Relaxed structures: Fm-3m Al(111) on Fm-3m Ni(111)

3 cells of Al(111) on 4 of Ni(111), with [11-2] along [10-1]; the film is strained by +0.7% and +0.7% in the plane and −0.4% along its normal. The learned potential PET-MAD placed the film on the substrate, for up to three pairs of terminations. DFT then relaxed up to 6 Å on each side of the interface, with the rest of the substrate held and the rest of the film rigid, and the same atoms of each slab alone.

The strained slab of Fm-3m Al(111) alone (Al18), relaxed in r2SCAN+rVV10:
18
Lattice="4.9059 0 0 -2.4529 4.2486 0 0 0 25.6" pbc="T T F"
Al 3.676 0.739 6.979
Al 1.223 2.155 6.979
Al -1.23 3.571 6.979
Al 0.391 0.716 9.317
Al 2.844 2.132 9.317
Al 0.391 3.548 9.317
Al 2.029 0.72 11.656
Al -0.424 2.136 11.656
Al 2.029 3.552 11.656
Al 3.664 0.72 13.944
Al 1.211 2.136 13.944
Al -1.242 3.552 13.944
Al 0.399 0.715 16.228
Al 2.852 2.131 16.228
Al 0.399 3.548 16.228
Al 2.035 0.709 18.537
Al -0.417 2.126 18.537
Al 2.035 3.542 18.537
